Relaxed point defects in Al4SnO7 (Pmn21)

Each is one defect in a periodic cell, named by the atoms that it adds and removes. Nearby atoms may have rearranged, and its site needn't be the most stable one. Unless it was free, the lattice is the bulk crystal's, which may come from another functional.

One interstitial H atom (Al32HO56Sn8, charge +1), loosely relaxed in r2SCAN:
97
Lattice="0 -10.355 0 0 -5.1775 9.9318 -12.64 0 0" pbc="T T T"
Al -1.522 -9.477 0.009
Al -3.108 -1.701 0.045
Al -9.571 -6.895 0.059
Al -3.11 -6.893 0.055
Al -9.545 -1.691 0.07
O -11.083 -6.011 0.358
O -1.585 -6.019 0.374
O -0.007 -3.594 0.442
O -1.581 -0.852 0.383
O -11.073 -0.843 0.414
O -12.637 -8.796 0.59
O -2.776 -8.479 0.835
O -4.472 -6.215 0.808
O -9.871 -3.302 0.803
O -2.781 -3.301 0.801
O -8.196 -1.004 0.836
O -4.467 -1.033 0.811
O -9.927 -8.483 0.871
O -8.199 -6.295 0.855
Sn -0.036 -6.809 1.64
Sn -0.043 -1.796 1.63
Al -7.848 -11.251 2.502
Al -4.789 -11.243 2.483
Al -9.359 -8.616 2.535
Al -7.839 -6.066 2.506
Al -4.794 -6.073 2.48
Al -9.421 -3.5 2.532
Al -3.228 -3.496 2.526
Al -3.187 -8.67 2.562
O -4.704 -9.529 2.924
H -11.638 -9.375 2.863
O -7.892 -4.342 2.876
O -4.746 -4.35 2.885
O -7.949 -9.544 2.969
O -6.317 -6.794 3.012
O -6.317 -1.6 2.998
O -1.774 -9.292 3.3
O -9.119 -7.061 3.345
O -3.522 -7.066 3.3
O -10.776 -4.193 3.289
O -1.846 -4.167 3.262
O -9.123 -1.897 3.309
O -3.528 -1.898 3.297
O -10.833 -9.26 3.378
Sn -6.267 -8.631 4.217
Sn -6.306 -3.464 4.175
Al -1.526 -4.299 4.935
Al -9.541 -12.074 5.037
Al -3.09 -12.055 5.019
Al -1.521 -9.474 4.988
Al -3.094 -6.869 5.021
Al -11.111 -4.311 4.96
Al -9.533 -6.837 5.067
Al -11.11 -9.48 5.177
O -11.062 -11.206 5.371
O -1.569 -11.199 5.37
O -11.071 -6.025 5.411
O -1.576 -6.012 5.375
O 0 -8.74 5.521
O 0.001 -3.588 5.454
O -8.197 -11.366 5.791
O -4.459 -11.385 5.767
O -9.792 -8.472 5.783
O -2.793 -8.473 5.771
O -8.156 -6.18 5.797
O -4.482 -6.226 5.761
O -9.856 -3.31 5.792
O -2.766 -3.296 5.782
Sn -0.039 -12.135 6.669
Sn -0.038 -6.846 6.707
Al -4.797 -11.248 7.436
Al -4.794 -6.065 7.433
Al -9.404 -13.842 7.512
Al -3.209 -13.842 7.506
Al -7.838 -11.245 7.457
Al -9.353 -8.652 7.523
Al -3.244 -8.669 7.487
Al -7.824 -6.047 7.468
O -4.756 -9.525 7.847
O -6.317 -11.975 7.948
O -7.864 -9.527 7.887
O -4.72 -4.351 7.851
O -7.891 -4.334 7.886
O -6.309 -6.785 7.965
O -10.768 -9.326 8.192
O -1.864 -9.349 8.209
O -10.798 -14.479 8.253
O -1.814 -14.461 8.267
O -9.101 -12.247 8.282
O -3.541 -12.248 8.267
O -9.085 -7.056 8.284
O -3.536 -7.07 8.256
Sn -6.29 -13.809 9.139
Sn -6.284 -8.63 9.156
Al -11.142 -14.668 9.905
Al -11.109 -9.472 9.863
Al -1.547 -9.479 9.876

One interstitial H atom (Al32HO56Sn8, charge -1), relaxed in r2SCAN:
97
Lattice="0 -10.355 0 0 -5.1775 9.9318 -12.64 0 0" pbc="T T T"
Al -11.049 -9.491 0.029
Al -3.075 -6.88 0.045
Al -9.521 -1.733 0.043
Al -9.484 -6.835 0.072
Al -11.066 -4.304 0.051
Al -3.071 -1.677 0.069
O -11.045 -6.035 0.426
O -1.571 -6.003 0.395
O -11.037 -0.861 0.425
O -1.544 -0.835 0.411
O -12.591 -8.754 0.481
O -12.606 -3.585 0.518
O -2.726 -8.469 0.808
O -9.8 -8.44 0.821
O -4.491 -6.312 0.786
O -2.741 -3.276 0.805
O -8.196 -0.99 0.82
O -4.455 -1.021 0.808
O -8.212 -6.056 0.887
O -9.845 -3.278 0.896
Sn -12.618 -6.919 1.69
Sn -12.613 -1.745 1.722
Al -4.806 -6.019 2.448
Al -7.889 -11.172 2.491
Al -4.821 -11.22 2.47
Al -3.239 -8.639 2.512
Al -3.216 -3.461 2.528
Al -9.416 -8.563 2.555
Al -7.862 -5.916 2.562
Al -9.45 -3.374 2.64
O -4.764 -9.485 2.846
O -4.671 -4.341 2.812
O -7.933 -9.455 2.934
O -6.36 -11.856 3.041
O -6.343 -6.723 2.981
O -7.964 -4.227 3.074
O -10.848 -9.174 3.237
O -1.881 -9.31 3.286
O -3.564 -7.056 3.299
O -9.119 -6.977 3.33
O -10.849 -4.05 3.334
O -1.799 -4.04 3.285
O -3.55 -1.851 3.291
O -9.163 -12.104 3.365
Sn -6.302 -8.544 4.146
Sn -6.433 -3.171 4.492
Al -11.167 -9.447 4.892
Al -3.119 -12.061 5.011
Al -1.56 -9.465 4.952
Al -3.107 -6.858 5.011
Al -9.584 -6.834 5.047
Al -1.539 -4.273 4.952
Al -11.148 -4.221 5.003
Al -9.496 -11.942 5.163
O -11.178 -11.198 5.173
O -1.58 -6.002 5.334
O -1.619 -11.179 5.377
O -11.084 -5.951 5.393
O -0.038 -8.742 5.46
O -0.045 -3.554 5.523
O -7.763 -12.06 5.638
O -4.507 -11.42 5.765
O -2.795 -8.453 5.787
O -9.932 -8.439 5.76
O -8.179 -6.241 5.793
O -4.453 -6.2 5.8
O -2.806 -3.297 5.785
O -9.948 -3.205 5.872
H -9.364 -10.712 6.5
Sn -12.619 -12.017 6.604
Sn -0.011 -6.882 6.647
Al -7.845 -11.313 7.265
Al -4.78 -11.247 7.447
Al -9.355 -8.827 7.429
Al -9.371 -13.877 7.535
Al -3.217 -13.85 7.509
Al -3.198 -8.644 7.516
Al -7.825 -6.129 7.458
Al -4.779 -6.056 7.467
O -7.733 -9.563 7.696
O -7.854 -4.399 7.836
O -4.69 -9.533 7.862
O -4.738 -4.335 7.882
O -6.302 -11.949 7.961
O -6.284 -6.816 7.955
O -1.846 -14.53 8.248
O -1.809 -9.3 8.244
O -10.706 -14.597 8.293
O -8.978 -12.313 8.323
O -3.5 -12.239 8.25
O -10.703 -9.354 8.328
O -9.029 -7.197 8.276
O -3.505 -7.05 8.279
Sn -6.34 -13.78 9.14
Sn -6.32 -8.701 9.102
Al -1.479 -14.658 9.912
Al -1.492 -9.462 9.917

One interstitial H atom (Al32HO56Sn8, atomic moments summing to 0.5 μB), loosely relaxed in r2SCAN:
97
Lattice="0 -10.355 0 0 -5.1775 9.9318 -12.64 0 0" pbc="T T T"
Al -1.529 -9.458 -0.001
Al -9.576 -6.874 0.049
Al -3.101 -6.859 0.068
Al -9.539 -1.666 0.054
Al -3.113 -1.689 0.074
O -11.031 -0.813 0.293
O -11.075 -5.984 0.358
O -1.584 -5.996 0.381
O -0.008 -8.718 0.48
O -12.637 -3.572 0.522
O -1.629 -0.8 0.452
O -9.923 -8.47 0.84
O -2.783 -8.455 0.83
O -4.485 -6.221 0.818
O -9.826 -3.289 0.794
O -2.816 -3.309 0.798
O -4.507 -1.051 0.809
O -8.157 -1.011 0.811
O -8.197 -6.288 0.851
Sn -0.01 -6.829 1.634
Sn -0.205 -1.663 1.942
Al -4.803 -11.252 2.483
Al -7.839 -11.244 2.479
Al -3.221 -8.67 2.548
Al -9.367 -8.643 2.507
Al -7.86 -6.063 2.506
Al -4.808 -6.063 2.487
Al -9.425 -3.478 2.52
Al -3.243 -3.508 2.527
H -11.413 -9.986 2.822
O -7.904 -9.525 2.913
O -4.742 -9.53 2.893
O -7.908 -4.341 2.885
O -4.799 -4.333 2.86
O -6.334 -6.787 3.01
O -6.325 -1.604 3.006
O -1.846 -9.333 3.306
O -9.131 -7.085 3.33
O -3.561 -7.082 3.315
O -1.982 -4.33 3.309
O -10.782 -4.165 3.281
O -9.106 -1.882 3.3
O -3.552 -1.911 3.309
O -10.76 -9.394 3.361
Sn -6.287 -8.636 4.198
Sn -6.324 -3.466 4.179
Al -11.113 -4.302 4.948
Al -9.531 -12.066 5.024
Al -3.089 -12.052 5.022
Al -1.521 -9.477 4.981
Al -3.081 -6.872 5.024
Al -1.545 -4.328 4.956
Al -11.1 -9.493 5.139
Al -9.535 -6.852 5.055
O -11.055 -11.218 5.396
O -1.567 -11.2 5.375
O -11.057 -6.014 5.403
O -1.56 -6.035 5.426
O -0.013 -3.588 5.427
O -12.633 -8.753 5.495
O -8.176 -11.377 5.782
O -4.451 -11.375 5.778
O -9.807 -8.472 5.793
O -2.783 -8.473 5.787
O -8.151 -6.183 5.77
O -4.449 -6.191 5.77
O -9.839 -3.308 5.765
O -2.767 -3.289 5.792
Sn -0.032 -12.154 6.676
Sn -0.005 -6.881 6.715
Al -7.823 -11.232 7.448
Al -4.781 -11.225 7.446
Al -7.816 -6.042 7.442
Al -4.773 -6.045 7.439
Al -9.402 -13.816 7.492
Al -3.219 -13.827 7.512
Al -9.358 -8.65 7.532
Al -3.214 -8.648 7.514
O -7.851 -9.516 7.869
O -4.73 -9.507 7.865
O -6.295 -6.766 7.947
O -7.895 -4.327 7.867
O -4.735 -4.328 7.862
O -6.301 -11.956 7.954
O -10.835 -14.381 8.205
O -10.765 -9.305 8.223
O -1.825 -9.3 8.242
O -1.837 -14.488 8.253
O -9.078 -12.229 8.274
O -3.53 -12.23 8.276
O -9.049 -7.056 8.267
O -3.525 -7.048 8.273
Sn -6.31 -13.796 9.152
Sn -6.288 -8.604 9.16
Al -11.151 -14.659 9.862
Al -11.125 -9.422 9.903
Al -1.504 -9.443 9.918

One interstitial F atom (Al32FO56Sn8, charge -1), loosely relaxed in r2SCAN:
97
Lattice="0 -10.355 0 0 -5.1775 9.9318 -12.64 0 0" pbc="T T T"
Al -1.532 -4.27 -0.001
Al -3.082 -1.648 0.046
Al -3.115 -6.854 0.051
Al -9.576 -1.624 0.058
O -1.634 -5.973 0.439
O -1.566 -0.802 0.408
O -11.077 -0.723 0.38
O -0.023 -8.683 0.475
O -11.269 -5.953 0.486
O -0.019 -3.548 0.505
O -2.804 -8.458 0.796
O -9.923 -8.271 0.775
O -4.519 -6.222 0.771
O -2.815 -3.263 0.78
O -4.463 -0.988 0.782
O -8.24 -0.909 0.822
O -8.295 -6.071 0.86
O -9.96 -3.182 0.857
Sn -0.032 -6.849 1.738
Sn -12.599 -1.693 1.655
Al -4.846 -11.194 2.439
Al -4.852 -6.038 2.436
Al -7.912 -11.16 2.489
Al -3.274 -8.647 2.51
Al -9.456 -8.549 2.47
Al -7.924 -5.997 2.51
Al -9.462 -3.449 2.54
Al -3.267 -3.444 2.496
O -4.805 -9.478 2.841
O -4.773 -4.317 2.84
O -7.941 -9.433 2.874
O -7.925 -4.271 2.931
O -6.379 -6.722 2.976
O -6.376 -1.549 2.955
O -1.866 -4.041 3.248
O -10.757 -9.271 3.319
O -1.926 -9.33 3.287
O -3.596 -7.046 3.268
O -10.783 -4.174 3.324
O -3.602 -1.859 3.273
O -9.154 -1.845 3.3
O -9.137 -7.026 3.367
Sn -6.34 -3.392 4.148
Sn -6.378 -8.567 4.168
Al -1.529 -9.469 4.939
Al -1.528 -4.275 4.902
Al -9.557 -12.074 5.032
Al -3.083 -12.036 4.974
Al -11.117 -9.495 4.97
Al -3.112 -6.863 4.978
Al -11.086 -4.344 4.99
Al -9.552 -6.984 5.11
O -1.55 -11.203 5.322
O -1.603 -5.992 5.252
O -11.08 -11.221 5.376
O -0.005 -8.773 5.477
O -11.03 -6.052 5.453
O -12.629 -3.611 5.462
O -8.168 -11.409 5.74
O -4.414 -11.324 5.745
O -2.759 -8.442 5.778
O -8.12 -6.383 5.796
O -4.461 -6.193 5.762
O -9.826 -3.325 5.788
O -2.765 -3.269 5.764
O -9.91 -8.566 5.938
Sn -0.02 -12.126 6.63
Sn -0.071 -6.873 6.666
Al -7.779 -11.237 7.398
Al -4.732 -11.205 7.415
Al -4.748 -6.038 7.438
Al -9.336 -13.905 7.503
Al -3.214 -13.82 7.489
Al -3.166 -8.627 7.506
Al -7.777 -6.191 7.455
O -7.662 -9.477 7.66
Al -9.376 -8.817 7.662
O -7.847 -4.465 7.798
O -4.729 -4.317 7.839
O -6.241 -11.954 7.89
O -4.66 -9.503 7.872
O -6.225 -6.812 7.971
O -10.771 -14.47 8.224
O -1.846 -14.497 8.236
O -3.489 -12.215 8.245
O -1.793 -9.308 8.243
O -3.464 -7.019 8.247
O -8.858 -12.395 8.279
F -11.213 -8.267 8.349
O -8.974 -7.183 8.351
O -9.919 -10.158 8.689
Sn -6.383 -13.782 9.099
Sn -6.289 -8.676 9.103
Al -9.625 -11.712 9.801
Al -11.114 -9.419 9.84
Al -1.522 -14.618 9.912
Al -11.108 -14.523 9.904

One interstitial F atom (Al32FO56Sn8, charge +1), loosely relaxed in r2SCAN:
97
Lattice="0 -10.355 0 0 -5.1775 9.9318 -12.64 0 0" pbc="T T T"
Al -9.547 -1.666 0.046
Al -3.072 -1.663 0.042
Al -9.545 -6.844 0.072
Al -3.074 -6.845 0.068
O -11.046 -5.97 0.437
O -1.574 -5.968 0.425
O -11.072 -0.821 0.403
O -1.544 -0.82 0.389
O -12.628 -8.733 0.499
O -12.629 -3.536 0.481
O -9.864 -8.45 0.819
O -2.749 -8.449 0.816
O -8.156 -6.201 0.808
O -4.468 -6.215 0.805
O -9.856 -3.268 0.807
O -2.762 -3.265 0.803
O -8.176 -1.002 0.798
O -4.44 -1 0.798
Sn -12.632 -6.868 1.67
Sn -12.632 -1.697 1.668
Al -7.828 -11.217 2.46
Al -4.796 -11.217 2.458
Al -9.393 -8.657 2.529
Al -3.231 -8.659 2.524
Al -7.833 -6.055 2.476
Al -4.79 -6.058 2.472
Al -9.396 -3.471 2.516
Al -3.228 -3.47 2.511
O -7.869 -9.501 2.88
O -4.759 -9.499 2.872
O -7.885 -4.331 2.881
O -4.74 -4.332 2.869
O -6.312 -6.767 3.001
O -6.312 -1.595 2.97
O -10.735 -9.37 3.304
O -1.898 -9.383 3.306
O -9.094 -7.06 3.304
O -3.527 -7.061 3.301
O -10.762 -4.114 3.307
O -1.865 -4.12 3.303
O -9.078 -1.876 3.301
O -3.547 -1.878 3.3
Sn -6.309 -3.46 4.15
Sn -6.311 -8.626 4.175
Al -9.497 -12.049 5.007
Al -3.13 -12.047 5.007
Al -11.086 -9.41 4.961
Al -1.543 -9.413 4.962
Al -9.525 -6.859 5.022
Al -3.104 -6.858 5.021
Al -11.057 -4.336 4.96
Al -1.574 -4.337 4.958
O -11.08 -11.183 5.37
O -1.546 -11.186 5.382
O -11.072 -6.034 5.377
O -1.558 -6.034 5.379
O -12.635 -8.777 5.485
O -12.636 -3.593 5.464
O -8.206 -11.316 5.801
O -4.417 -11.306 5.798
O -9.829 -8.453 5.791
O -2.8 -8.452 5.789
O -8.195 -6.119 5.767
O -4.434 -6.118 5.765
O -9.916 -3.236 5.816
O -2.72 -3.239 5.81
Sn -12.629 -12.115 6.177
Sn -12.635 -6.912 6.718
Al -7.839 -6.011 7.437
Al -4.788 -6.011 7.435
Al -9.405 -13.812 7.535
Al -3.216 -13.81 7.532
Al -7.84 -11.204 7.47
Al -4.782 -11.201 7.469
Al -9.386 -8.632 7.52
Al -3.237 -8.629 7.518
O -6.309 -11.935 7.944
O -7.877 -9.487 7.884
O -4.743 -9.485 7.889
O -6.313 -6.745 7.924
O -7.876 -4.293 7.856
O -4.741 -4.293 7.859
F -12.589 -11.939 8.037
O -10.771 -14.53 8.241
O -1.838 -14.51 8.235
O -10.785 -9.285 8.231
O -1.832 -9.274 8.226
O -9.107 -12.211 8.281
O -3.508 -12.206 8.274
O -9.089 -7.027 8.26
O -3.533 -7.023 8.257
Sn -6.31 -13.769 9.165
Sn -6.314 -8.571 9.165
Al -11.112 -14.632 9.913
Al -1.502 -14.63 9.907
Al -11.11 -9.447 9.901
Al -1.508 -9.443 9.896

One interstitial F atom (Al32FO56Sn8, atomic moments summing to 0.8 μB), loosely relaxed in r2SCAN:
97
Lattice="0 -10.355 0 0 -5.1775 9.9318 -12.64 0 0" pbc="T T T"
Al -9.543 -1.662 0.04
Al -3.079 -1.663 0.036
Al -9.527 -6.842 0.069
Al -3.093 -6.844 0.062
O -11.068 -0.82 0.396
O -1.554 -0.82 0.388
O -12.63 -8.756 0.507
O -10.979 -5.942 0.52
O -1.634 -5.947 0.498
O -12.631 -3.545 0.486
O -9.856 -8.451 0.806
O -2.766 -8.451 0.801
O -8.114 -6.23 0.791
O -4.506 -6.234 0.787
O -9.846 -3.254 0.81
O -2.775 -3.256 0.804
O -8.178 -0.986 0.793
O -4.446 -0.99 0.789
Sn -12.631 -6.87 1.666
Sn -12.633 -1.697 1.674
Al -7.836 -11.212 2.458
Al -4.792 -11.213 2.454
Al -9.399 -8.645 2.522
Al -3.227 -8.644 2.516
Al -7.827 -6.049 2.463
Al -4.798 -6.049 2.458
Al -9.395 -3.465 2.52
Al -3.23 -3.466 2.514
O -4.75 -4.324 2.85
O -7.877 -9.495 2.879
O -4.749 -9.495 2.872
O -7.876 -4.325 2.858
O -6.312 -6.764 3.001
O -6.313 -1.585 2.958
O -10.757 -9.32 3.29
O -1.868 -9.318 3.282
O -9.082 -7.051 3.292
O -3.542 -7.05 3.288
O -10.753 -4.131 3.29
O -1.872 -4.134 3.285
O -9.076 -1.871 3.299
O -3.551 -1.873 3.293
Sn -6.311 -3.44 4.148
Sn -6.311 -8.617 4.172
Al -1.535 -9.43 4.948
Al -11.077 -4.321 4.948
Al -1.547 -4.319 4.943
Al -9.513 -12.042 5.016
Al -3.116 -12.041 5.01
Al -11.093 -9.434 4.955
Al -9.521 -6.864 5.012
Al -3.105 -6.86 5.008
O -11.033 -11.162 5.377
O -1.6 -11.157 5.366
O -11.052 -6.033 5.359
O -1.574 -6.031 5.356
O -12.632 -3.651 5.448
O -12.634 -8.751 5.464
O -8.158 -11.374 5.782
O -4.472 -11.374 5.778
O -9.827 -8.457 5.783
O -2.799 -8.454 5.777
O -8.173 -6.154 5.76
O -4.454 -6.153 5.757
O -9.87 -3.267 5.791
O -2.756 -3.267 5.783
Sn 0.001 -12.099 6.445
Sn -12.634 -6.889 6.663
Al -4.787 -11.219 7.45
Al -7.834 -6.018 7.429
Al -4.789 -6.017 7.427
Al -9.402 -13.816 7.512
Al -3.218 -13.815 7.506
Al -7.835 -11.221 7.454
Al -9.387 -8.635 7.508
Al -3.233 -8.635 7.503
O -7.871 -4.299 7.845
O -4.747 -4.299 7.844
O -7.874 -9.498 7.856
O -4.746 -9.497 7.853
O -6.311 -6.751 7.926
O -6.31 -11.938 7.963
O -10.754 -14.539 8.239
O -1.859 -14.526 8.234
O -1.853 -9.281 8.247
O -9.107 -12.214 8.272
O -3.511 -12.211 8.264
O -10.764 -9.281 8.255
O -9.077 -7.034 8.257
O -3.544 -7.033 8.252
F -12.574 -11.807 8.417
Sn -6.31 -8.592 9.138
Sn -6.31 -13.779 9.161
Al -11.11 -14.631 9.907
Al -1.51 -14.63 9.903
Al -11.103 -9.447 9.92
Al -1.516 -9.447 9.913

One interstitial Zn atom (Al32O56Sn8Zn, charge +2), loosely relaxed in r2SCAN:
97
Lattice="0 -10.355 0 0 -5.1775 9.9318 -12.64 0 0" pbc="T T T"
Al -11.129 -9.489 0.003
Al -1.512 -9.49 0.005
Al -11.114 -4.254 0.048
Al -9.589 -6.873 0.065
Al -3.052 -6.875 0.068
Al -1.531 -4.255 0.051
Al -9.53 -1.688 0.068
Al -3.111 -1.688 0.07
O -11.04 -0.841 0.446
O -1.599 -0.842 0.447
O 0 -8.744 0.506
O -11.058 -5.977 0.455
O -1.582 -5.979 0.459
O -0.002 -3.546 0.567
O -8.126 -6.288 0.742
O -4.513 -6.286 0.744
O -9.895 -8.459 0.832
O -2.746 -8.461 0.834
O -8.116 -1.045 0.786
O -4.522 -1.04 0.787
O -9.805 -3.284 0.854
O -2.838 -3.284 0.856
Sn 0 -6.904 1.722
Sn -0.001 -1.716 1.767
Al -7.848 -11.165 2.449
Al -7.904 -6.051 2.404
Al -4.733 -6.05 2.407
Al -4.79 -11.163 2.451
Al -9.468 -8.626 2.551
Al -3.172 -8.625 2.553
Al -9.388 -3.437 2.594
Al -3.253 -3.435 2.597
O -7.91 -9.432 2.841
O -4.73 -9.431 2.846
O -7.949 -4.408 2.978
O -4.69 -4.407 2.983
O -6.319 -11.651 3.164
O -6.32 -6.521 3.155
O -10.797 -9.307 3.342
O -1.842 -9.307 3.344
O -9.103 -7.035 3.303
O -3.533 -7.034 3.305
O -10.812 -4.011 3.326
O -1.826 -4.005 3.326
O -9.042 -1.824 3.343
O -3.597 -1.822 3.345
Sn -6.321 -8.664 4.119
Sn -6.322 -4.572 4.56
Zn -6.315 -12.066 5.043
Al -11.1 -9.415 5.017
Al -1.537 -9.415 5.018
Al -9.507 -6.802 5.029
Al -3.131 -6.801 5.031
Al -11.12 -4.234 4.988
Al -1.516 -4.232 4.987
Al -9.509 -12.039 5.056
Al -3.126 -12.039 5.057
O -11.012 -5.951 5.404
O -1.625 -5.95 5.402
O -10.949 -11.118 5.495
O -1.686 -11.118 5.495
O -12.639 -8.723 5.535
O -12.638 -3.522 5.537
O -8.053 -6.095 5.71
O -4.586 -6.096 5.711
O -8 -11.536 5.836
O -4.635 -11.539 5.84
O -9.8 -8.401 5.803
O -2.837 -8.4 5.805
O -9.823 -3.27 5.807
O -2.813 -3.27 5.809
Sn -12.638 -12.031 6.74
Sn -12.638 -6.834 6.705
Al -9.428 -13.838 7.531
Al -3.213 -13.839 7.531
Al -9.426 -8.634 7.535
Al -3.218 -8.634 7.535
Al -7.841 -6.025 7.454
Al -4.8 -6.026 7.454
Al -7.855 -11.241 7.578
Al -4.784 -11.241 7.582
O -4.739 -9.511 7.848
O -7.907 -9.512 7.852
O -6.321 -6.767 7.928
O -7.884 -4.31 7.862
O -4.76 -4.31 7.859
O -6.32 -11.962 8.034
O -10.788 -14.53 8.265
O -1.856 -14.533 8.267
O -9.165 -12.221 8.268
O -3.476 -12.223 8.271
O -10.795 -9.266 8.304
O -1.856 -9.276 8.307
O -9.087 -7.026 8.254
O -3.555 -7.026 8.256
Sn -6.321 -13.846 9.226
Sn -6.321 -8.581 9.164

One interstitial Zn atom (Al32O56Sn8Zn), loosely relaxed in r2SCAN:
97
Lattice="0 -10.355 0 0 -5.1775 9.9318 -12.64 0 0" pbc="T T T"
Al -9.538 -1.662 0.046
Al -3.075 -1.662 0.05
Al -11.076 -9.494 0.065
Al -1.543 -9.499 0.072
Al -9.523 -6.893 0.062
Al -3.091 -6.893 0.067
Al -11.088 -4.302 0.06
Al -1.527 -4.302 0.063
O -11.04 -6.026 0.383
O -1.573 -6.027 0.386
O -12.63 -8.758 0.463
O -11.064 -0.858 0.492
O -1.547 -0.862 0.502
O -12.627 -3.599 0.56
O -8.166 -6.202 0.813
O -4.446 -6.199 0.818
O -9.776 -3.296 0.759
O -2.837 -3.296 0.765
O -8.167 -0.978 0.784
O -4.441 -0.973 0.791
O -9.847 -8.459 0.864
O -2.768 -8.459 0.869
Sn -12.627 -6.925 1.7
Sn -12.624 -1.748 1.798
Al -7.826 -11.205 2.453
Al -4.79 -11.206 2.458
Al -7.827 -6.072 2.485
Al -4.789 -6.072 2.489
Al -9.319 -3.487 2.478
Al -3.293 -3.489 2.483
Al -9.417 -8.636 2.584
Al -3.202 -8.637 2.587
O -7.912 -9.51 2.93
O -4.707 -9.511 2.937
O -7.822 -4.343 2.864
O -4.791 -4.344 2.871
O -6.309 -1.585 2.945
O -6.308 -6.812 2.987
O -10.706 -4.177 3.158
O -1.902 -4.174 3.162
O -10.844 -9.249 3.283
O -1.775 -9.249 3.286
O -9.087 -7.047 3.324
O -3.528 -7.047 3.327
O -9.037 -1.906 3.276
O -3.582 -1.908 3.282
Sn -6.311 -8.603 4.229
Sn -6.309 -3.424 4.177
Al -11.096 -4.264 4.821
Al -1.515 -4.267 4.824
Al -9.457 -12.096 5.003
Al -3.157 -12.102 5.008
Al -11.098 -9.517 4.95
Al -1.522 -9.52 4.953
Al -9.567 -6.863 5.048
Al -3.051 -6.865 5.051
O -12.625 -3.39 5.059
O -10.958 -11.241 5.288
O -1.658 -11.244 5.288
O -11.005 -5.922 5.357
O -1.61 -5.926 5.357
O -12.63 -9.164 5.665
O -8.086 -11.466 5.78
O -4.526 -11.472 5.787
O -9.87 -8.49 5.787
O -2.749 -8.493 5.791
O -8.128 -6.299 5.774
O -4.489 -6.301 5.779
O -9.854 -3.318 5.766
O -2.754 -3.322 5.774
Sn -12.627 -12.085 6.45
Sn -12.631 -5.727 7.099
Al -7.819 -6.094 7.436
Al -4.799 -6.094 7.44
Al -9.36 -13.878 7.478
Al -3.257 -13.882 7.483
Al -7.834 -11.264 7.456
Al -4.78 -11.268 7.462
Al -9.453 -8.653 7.508
Al -3.168 -8.654 7.512
Zn -12.632 -8.302 7.505
O -7.82 -4.357 7.79
O -4.803 -4.355 7.786
O -4.657 -9.552 7.88
O -7.963 -9.55 7.879
O -6.309 -11.937 8.016
O -6.31 -6.828 7.981
O -9.093 -12.277 8.268
O -3.517 -12.281 8.273
O -10.898 -9.26 8.27
O -1.725 -9.265 8.274
O -9.104 -7.068 8.264
O -3.516 -7.069 8.269
O -10.586 -14.65 8.361
O -2.044 -14.671 8.371
Sn -6.31 -13.849 9.129
Sn -6.311 -8.675 9.148

One interstitial Zn atom (Al32O56Sn8Zn, charge +1, atomic moments summing to 0.7 μB), relaxed in r2SCAN:
97
Lattice="0 -10.355 0 0 -5.1775 9.9318 -12.64 0 0" pbc="T T T"
Al -11.125 -9.488 0
Al -1.515 -9.488 -0.001
Al -9.612 -6.853 0.05
Al -3.028 -6.854 0.05
Al -11.116 -4.256 0.052
Al -1.524 -4.256 0.051
Al -9.531 -1.695 0.102
Al -3.11 -1.696 0.102
O -11.098 -5.983 0.44
O -1.542 -5.983 0.438
O 0 -8.751 0.494
O -11.039 -0.833 0.465
O -1.601 -0.834 0.464
O 0 -3.53 0.559
O -8.193 -6.206 0.731
O -4.447 -6.207 0.732
O -9.908 -8.44 0.826
O -2.732 -8.441 0.826
O -8.111 -1.065 0.809
O -4.528 -1.064 0.809
O -9.823 -3.289 0.872
O -2.818 -3.29 0.872
Sn 0 -6.911 1.719
Sn -0.001 -1.714 1.771
Al -7.873 -6.084 2.399
Al -4.767 -6.085 2.399
Al -7.856 -11.156 2.472
Al -4.784 -11.156 2.472
Al -9.492 -8.608 2.551
Al -3.148 -8.609 2.55
Al -9.365 -3.464 2.602
Al -3.275 -3.464 2.601
O -7.961 -9.431 2.834
O -4.679 -9.432 2.835
O -6.32 -6.811 2.861
O -7.913 -4.42 2.958
O -4.726 -4.422 2.961
O -6.32 -11.553 3.181
O -10.833 -9.286 3.333
O -1.806 -9.286 3.332
O -9.126 -7.022 3.305
O -3.514 -7.022 3.304
O -10.792 -4.043 3.33
O -1.847 -4.042 3.328
O -9.047 -1.842 3.344
O -3.593 -1.843 3.344
Sn -6.32 -8.638 4.057
Sn -6.321 -4.427 4.567
Al -11.111 -9.429 5.01
Al -1.528 -9.429 5.009
Al -9.561 -6.815 5.03
Al -3.078 -6.815 5.03
Al -11.121 -4.24 4.989
Al -1.518 -4.24 4.988
Zn -6.32 -12.184 5.052
Al -9.499 -12.036 5.059
Al -3.14 -12.036 5.058
O -11.081 -5.967 5.382
O -1.558 -5.966 5.38
O -10.97 -11.136 5.463
O -1.67 -11.137 5.462
O 0 -8.744 5.547
O 0 -3.511 5.52
O -8.028 -11.463 5.83
O -4.612 -11.465 5.83
O -9.842 -8.415 5.814
O -2.798 -8.414 5.813
O -8.212 -6.097 5.806
O -4.427 -6.097 5.806
O -9.826 -3.269 5.812
O -2.813 -3.269 5.811
Sn 0 -12.027 6.713
Sn 0 -6.845 6.694
Al -9.416 -13.841 7.532
Al -3.223 -13.842 7.531
Al -9.428 -8.624 7.541
Al -3.212 -8.623 7.541
Al -7.858 -6.026 7.49
Al -4.783 -6.026 7.489
Al -7.858 -11.216 7.565
Al -4.781 -11.216 7.565
O -7.908 -9.491 7.864
O -4.732 -9.492 7.864
O -6.32 -6.755 7.946
O -7.877 -4.303 7.904
O -4.763 -4.303 7.902
O -6.32 -11.939 8.027
O -10.78 -14.534 8.263
O -1.86 -14.535 8.262
O -9.165 -12.216 8.258
O -3.474 -12.217 8.258
O -10.783 -9.292 8.311
O -1.857 -9.292 8.31
O -9.098 -7.036 8.302
O -3.543 -7.036 8.302
Sn -6.32 -13.814 9.242
Sn -6.32 -8.573 9.171
